Relaxed surfaces of NbNi4Ti5 (P4/m)

Miller indices refer to the conventional cell with roughly a = 6.8 Å, c = 3.1 Å. A slab's termination, or an adsorbate's site, needn't be the most stable one. Unless it was free, the lattice is the bulk crystal's, which may come from another functional.

A (211) slab (5 Nb, 20 Ni and 25 Ti atoms), relaxed in r2SCAN:
50
Lattice="7.5111 0 0 -2.312 8.7818 0 0 0 23.6837" pbc="T T F"
Ti 0.3 2.371 7.534
Ti 2.617 4.203 7.541
Ti 5.162 6.155 7.474
Ti 0.313 7.734 7.493
Ti 5.228 0.597 7.613
Nb 5.184 3.383 7.576
Ni 0.186 5.131 7.726
Ni -2.053 8.677 7.837
Ni 2.732 1.512 7.869
Ni 2.605 6.817 7.863
Ni -0.982 6.884 9.465
Ni 6.727 1.651 9.618
Ni 1.403 8.361 9.647
Ni 1.558 3.162 9.689
Ti -0.86 4.17 9.672
Nb 4.051 5.019 9.667
Ti 1.406 5.845 9.733
Ti 4.033 7.808 9.667
Ti 1.494 0.607 9.758
Ti 4.105 2.252 9.754
Ni -2.2 8.611 11.733
Ti 5.165 0.678 11.818
Ti 0.288 2.302 11.842
Ni 5.527 3.335 11.768
Ti 5.514 5.897 11.791
Nb 2.887 6.693 11.842
Ni 2.559 1.268 11.916
Ti 2.922 3.925 11.866
Ti 0.26 7.488 11.892
Ni 0.463 4.774 11.951
Ti 3.981 2.352 13.93
Ti -0.919 3.996 13.925
Ti 1.435 0.433 14.012
Ni 6.528 1.442 13.994
Ni 4.371 5.024 14.037
Ti 1.741 5.577 14.017
Ti 4.368 7.54 13.951
Nb 1.724 8.366 14.016
Ni 1.36 2.952 14.065
Ni -0.755 6.501 14.219
Ni 5.354 3.092 15.814
Ni 0.317 4.708 15.847
Ni 3.169 6.568 15.82
Ni -1.922 8.254 15.957
Ti 5.469 0.4 16.142
Nb 2.902 1.221 16.107
Ti 0.276 2.233 16.15
Ti 2.859 4.006 16.07
Ti 5.462 5.651 16.19
Ti 0.613 7.23 16.209

A (111) slab (10 Nb, 40 Ni and 50 Ti atoms), relaxed in r2SCAN:
100
Lattice="7.5111 0 0 -2.312 14.8433 0 0 0 27.3962" pbc="T T F"
Nb 7.434 0.147 7.521
Ti 4.755 0.679 7.79
Ti 3.345 8.095 7.854
Ni 2.449 1.872 8.104
Ti -0.106 2.731 8.118
Ni 1.308 9.425 8.162
Ti -1.237 10.099 8.162
Ni 4.822 3.132 8.637
Ti 2.618 4.255 8.571
Ni 3.696 10.538 8.643
Ti 1.453 11.766 8.586
Ni 0.281 5.039 9.138
Ti 5.264 5.747 9.055
Ni -0.934 12.446 9.104
Ti 4.088 13.162 9.109
Ti 0.292 7.493 9.396
Ti 1.483 0.107 9.546
Ni 2.849 6.505 9.585
Ni 1.682 13.989 9.658
Nb 5.197 8.341 9.802
Nb 6.374 0.98 9.891
Ti 3.644 1.745 10.221
Ti 2.472 9.157 10.246
Ni 0.061 10.301 10.231
Ni 1.28 2.868 10.272
Ti 6.304 3.698 10.619
Ti 5.126 11.06 10.637
Ni 3.698 4.202 10.826
Ni 2.501 11.6 10.86
Ti 1.47 5.178 11.192
Ti 0.273 12.588 11.19
Ni -0.796 6.224 11.37
Ni -1.992 13.616 11.446
Ti 4.137 6.727 11.712
Ti 2.948 14.144 11.767
Ni 1.618 7.506 12.028
Ni 2.787 0.086 12.059
Ti 0.376 1.237 12.139
Ti -0.813 8.632 12.072
Nb 5.234 1.959 12.38
Nb 4.016 9.391 12.456
Ti 2.571 2.775 12.743
Ti 1.375 10.163 12.749
Ni 0.11 3.862 12.847
Ni -1.074 11.271 12.853
Ti 5.161 4.641 13.172
Ti 3.993 12.038 13.156
Ni 2.534 5.193 13.482
Ni 1.38 12.605 13.456
Ti 0.288 6.186 13.698
Ti -0.868 13.607 13.698
Ni 5.552 7.178 13.914
Ni 4.394 14.609 13.94
Ti 4.094 0.333 14.24
Ti 2.925 7.73 14.224
Ni 1.649 1.1 14.544
Ni 0.465 8.509 14.55
Ti 6.711 2.208 14.647
Ti 5.515 9.596 14.653
Nb 4.07 2.98 14.94
Nb 2.853 10.412 15.016
Ti 1.388 3.739 15.324
Ti 0.199 11.134 15.257
Ni 5.299 12.285 15.337
Ni 6.468 4.865 15.368
Ti 2.826 13.071 15.629
Ti 3.949 5.644 15.685
Ni 1.371 6.147 16.026
Ni 0.255 13.598 15.95
Ti -0.895 7.193 16.204
Ti -2.01 14.627 16.206
Ni 5.585 0.771 16.536
Ni 4.388 8.169 16.57
Ti 2.96 1.311 16.759
Ti 1.782 8.673 16.777
Ni -0.705 9.503 17.124
Ni 0.514 2.07 17.165
Ti 5.614 3.214 17.15
Ti 4.442 10.626 17.175
Nb 1.712 11.392 17.505
Nb 2.89 4.03 17.594
Ni 4.092 13.225 17.738
Ni 5.237 5.866 17.811
Ti -0.908 12.264 17.85
Ti 0.283 4.878 18
Ti 2.822 6.624 18.341
Ni 0.294 7.332 18.259
Ti 1.686 14.053 18.287
Ni -0.803 14.769 18.292
Ti 6.633 0.605 18.81
Ni 4.39 1.833 18.753
Ti 5.468 8.116 18.825
Ni 3.264 9.239 18.759
Ti 1.812 2.272 19.234
Ni 6.778 2.946 19.234
Ti 0.681 9.64 19.278
Ni 5.637 10.499 19.292
Ti 4.742 4.276 19.542
Ti 3.331 11.692 19.606
Nb 0.653 12.224 19.875
